Relaxed structures: I4/m Zr5Te4(110) on Pm-3m TmTl(110)

2 cells of Zr5Te4(110) on 3 of TmTl(110), with [001] along [001]; the film is strained by +2.9% and −4.2% in the plane and +1.2% along its normal. The learned potential PET-MAD placed the film on the substrate, for up to three pairs of terminations. DFT then relaxed up to 6 Å on each side of the interface, with the rest of the substrate held and the rest of the film rigid, and the same atoms of each slab alone.

The interface (16 Te, 15 Tl, 15 Tm and 20 Zr atoms), relaxed in r2SCAN+rVV10:
66
Lattice="3.7073 0 0 0 15.7289 0 0 0 40.32" pbc="T T F"
Tl 1.846 2.63 7.016
Tl 1.846 7.873 7.016
Tl 1.846 13.116 7.016
Tm 3.699 0.01 7.115
Tm 3.699 5.253 7.115
Tm 3.699 10.496 7.115
Tl 1.852 0.009 9.822
Tm 3.704 2.627 9.842
Tl 1.852 5.252 9.822
Tm 3.704 7.87 9.842
Tl 1.852 10.495 9.822
Tm 3.704 13.113 9.842
Tm 0 0 12.52
Tl 1.854 2.621 12.52
Tm 0 5.243 12.52
Tl 1.854 7.864 12.52
Tm 0 10.486 12.52
Tl 1.854 13.107 12.52
Tm 3.705 7.848 15.007
Tl 1.851 5.122 15.101
Tm 3.705 2.559 15.215
Tm 3.705 13.035 15.234
Tl 1.851 15.685 15.238
Tl 1.851 10.454 15.288
Tl 1.85 8.09 17.488
Tm 3.704 5.509 17.759
Tl 1.851 12.837 17.758
Tl 1.85 2.918 17.936
Tm 3.704 0.186 17.968
Tm 3.704 10.133 18.861
Te 1.85 15.443 20.344
Te 3.703 7.379 20.393
Zr 3.704 13.156 20.354
Zr 1.849 5.139 20.514
Te 1.85 11.013 21.148
Te 3.703 3.036 21.226
Zr 3.703 0.412 22.503
Zr 1.849 8.307 22.46
Zr 1.849 13.576 22.897
Zr 3.703 5.678 22.962
Zr 1.85 3.059 23.44
Zr 3.704 10.982 23.39
Te 1.849 0.428 24.743
Te 3.703 8.305 24.707
Zr 1.849 6.158 25.427
Zr 3.703 14.023 25.427
Te 3.704 3.902 25.499
Te 1.85 11.767 25.499
Te 1.849 7.39 28.085
Te 3.703 15.254 28.085
Zr 3.704 5.142 28.152
Zr 1.851 13.007 28.152
Te 1.851 3.012 28.895
Te 3.705 10.876 28.895
Zr 1.849 0.338 30.166
Zr 3.703 8.203 30.166
Zr 1.849 5.629 30.602
Zr 3.702 13.494 30.602
Zr 3.704 3.084 31.156
Zr 1.85 10.948 31.156
Te 3.702 0.425 32.422
Te 1.848 8.289 32.422
Zr 3.7 6.122 32.868
Zr 1.847 13.986 32.868
Te 1.848 3.939 33.232
Te 3.702 11.803 33.232

The strained slab of I4/m Zr5Te4(110) alone (16 Te and 20 Zr atoms), relaxed in r2SCAN+rVV10:
36
Lattice="3.7073 0 0 0 15.7289 0 0 0 25.92" pbc="T T F"
Te 3.7 7.45 6.553
Te 1.846 15.315 6.553
Zr 1.846 5.237 6.878
Zr 3.7 13.102 6.878
Te 3.7 3.082 7.318
Te 1.846 10.946 7.318
Zr 3.7 0.477 8.646
Zr 1.846 8.342 8.646
Zr 3.7 5.709 9.143
Zr 1.846 13.573 9.143
Zr 1.846 3.106 9.575
Zr 3.7 10.971 9.575
Te 1.846 0.471 10.886
Te 3.7 8.336 10.886
Zr 1.846 6.193 11.603
Zr 3.699 14.058 11.603
Te 3.701 3.937 11.674
Te 1.847 11.802 11.674
Zr 3.701 5.177 14.327
Te 1.846 7.425 14.26
Zr 1.847 13.041 14.327
Te 3.7 15.289 14.26
Te 1.848 3.046 15.07
Te 3.702 10.911 15.07
Zr 1.846 0.373 16.342
Zr 3.7 8.238 16.342
Zr 1.845 5.664 16.777
Zr 3.699 13.529 16.777
Zr 3.7 3.119 17.331
Zr 1.847 10.983 17.331
Te 3.699 0.46 18.597
Te 1.845 8.324 18.597
Zr 3.697 6.157 19.044
Zr 1.843 14.021 19.044
Te 1.845 3.974 19.407
Te 3.699 11.838 19.407
